Relaxed structures from a DFT study of these cases:
- the reaction C2H5S* → C2H5* + S* at a full inhibitor layer of ethanethiol (bound by EtSH → C2H5S* + ½ H2; 5.9 per nm²) on bare Mo(110)
- the reaction C2H5S* → C2H4 + SH* at a full inhibitor layer of ethanethiol (bound by EtSH → C2H5S* + ½ H2; 5.9 per nm²) on bare Mo(110)

They can include metastable forms and reference structures, such as a clean host or a free molecule. Learned potentials proposed many of the starting structures, and made any amorphous part.

A slab (C16H41Mo88S9), relaxed in r2SCAN+rVV10 with the first 44 atoms held:
154
Lattice="12.9631 0 0 -6.1003 11.8623 0 0 0 27.5" pbc="T T F"
Mo 6.482 0 6
Mo 9.15 0.539 6
Mo 11.819 1.078 6
Mo 1.525 1.618 6
Mo 4.194 2.157 6
Mo 6.863 2.696 6
Mo 9.532 3.235 6
Mo -0.762 3.774 6
Mo 1.906 4.314 6
Mo 4.575 4.853 6
Mo 7.244 5.392 6
Mo -3.05 5.931 6
Mo -0.381 6.47 6
Mo 2.288 7.01 6
Mo 4.957 7.549 6
Mo 7.625 8.088 6
Mo -2.669 8.627 6
Mo 0 9.166 6
Mo 2.669 9.706 6
Mo 5.338 10.245 6
Mo -4.957 10.784 6
Mo -2.288 11.323 6
Mo 0 0 8.223
Mo 2.669 0.539 8.223
Mo 5.338 1.078 8.223
Mo 8.007 1.618 8.223
Mo 10.676 2.157 8.223
Mo 0.381 2.696 8.223
Mo 3.05 3.235 8.223
Mo 5.719 3.774 8.223
Mo 8.388 4.314 8.223
Mo -1.906 4.853 8.223
Mo 0.763 5.392 8.223
Mo 3.431 5.931 8.223
Mo 6.1 6.47 8.223
Mo 8.769 7.01 8.223
Mo -1.525 7.549 8.223
Mo 1.144 8.088 8.223
Mo 3.813 8.627 8.223
Mo 6.482 9.166 8.223
Mo -3.813 9.706 8.223
Mo -1.144 10.245 8.223
Mo 1.525 10.784 8.223
Mo 4.194 11.323 8.223
Mo 9.144 0.539 10.446
Mo 11.842 1.055 10.42
Mo 1.525 1.618 10.44
Mo 4.184 2.16 10.447
Mo 6.883 2.679 10.441
Mo -0.783 3.802 10.433
Mo 7.223 5.421 10.442
Mo -0.381 6.446 10.447
Mo 2.276 7.021 10.444
Mo -0.014 9.167 10.449
Mo 2.679 9.703 10.434
Mo -4.967 10.784 10.446
Mo -2.267 11.303 10.427
Mo 6.492 0.009 10.466
Mo 9.523 3.245 10.451
Mo 1.936 4.322 10.493
Mo 4.575 4.839 10.459
Mo 9.902 5.928 10.45
Mo 4.923 7.537 10.476
Mo 7.622 8.075 10.45
Mo -2.669 8.611 10.466
Mo 5.349 10.25 10.463
Mo 10.674 2.132 12.545
Mo 0.347 2.693 12.537
Mo 2.705 0.504 12.561
Mo 5.336 1.055 12.598
Mo 5.718 3.768 12.568
Mo 8.381 4.311 12.572
Mo -1.556 7.53 12.611
Mo 1.139 8.081 12.585
Mo 3.823 8.648 12.625
Mo 6.475 9.184 12.613
Mo -3.811 9.693 12.589
Mo -1.136 10.238 12.643
Mo 1.534 10.783 12.594
Mo 4.206 11.33 12.598
Mo 0.026 0.026 12.734
Mo 8.008 1.609 12.749
Mo -1.874 4.845 12.723
Mo 0.721 5.4 12.652
Mo 6.162 6.488 12.675
Mo 8.737 7.011 12.69
Mo 2.989 3.162 12.753
Mo 3.444 5.922 12.768
S 1.461 1.575 14.325
S 9.411 3.082 14.347
S 6.747 0.247 14.446
S 4.31 4.387 14.401
S 2.624 7.519 14.422
S -2.35 8.981 14.423
S 5.658 10.601 14.485
S -0.44 4.875 14.759
S 7.49 6.409 14.755
H -0.123 7.165 15.463
H 8.041 8.565 15.708
H 6.159 11.058 15.7
H 6.318 8.226 15.836
H 3.038 10.118 15.782
H -1.59 10.74 15.838
C -0.607 6.302 15.926
H 11.67 2.363 16.035
H -1.675 6.516 16.016
C 7.311 7.799 15.973
C -1.662 9.667 16.014
H 7.292 1.856 16.104
C 3.147 8 16.141
H 4.238 7.957 16.143
H -0.653 9.258 16.084
H 8.345 0.434 16.216
C 7.31 0.769 16.153
C 1.466 1.71 16.178
H 3.612 1.707 16.209
C 9.735 3.262 16.169
C 4.353 4.634 16.237
H 10.105 4.283 16.273
H 10.392 1.216 16.442
H 1.271 2.767 16.378
H 6.44 4.174 16.419
H 4.49 5.706 16.371
H 1.537 9.407 16.368
H 0.615 1.121 16.526
C 2.623 9.378 16.47
H 2.885 0.145 16.563
C 10.752 2.233 16.61
H 3.369 4.345 16.613
C 2.783 1.218 16.725
H 5.374 2.782 16.659
H 8.775 3.179 16.681
C 5.49 3.848 16.849
H 2.75 7.236 16.812
H 1.071 5.679 17.136
H -3.526 9.715 17.109
H 5.42 0.54 17.186
C -2.509 9.334 17.222
C 6.465 0.249 17.295
C 0.019 5.948 17.262
C 7.51 7.266 17.379
H -2.57 8.256 17.38
H 0.407 11.025 17.37
H 8.48 6.773 17.479
H 2.886 9.655 17.495
H 6.741 6.532 17.635
H 10.982 2.352 17.674
H -0.486 5.094 17.721
H 2.865 1.419 17.797
H 5.521 4.001 17.932
H -0.037 6.792 17.956
H 7.463 8.077 18.113
H -2.078 9.787 18.12
H 6.831 0.666 18.239
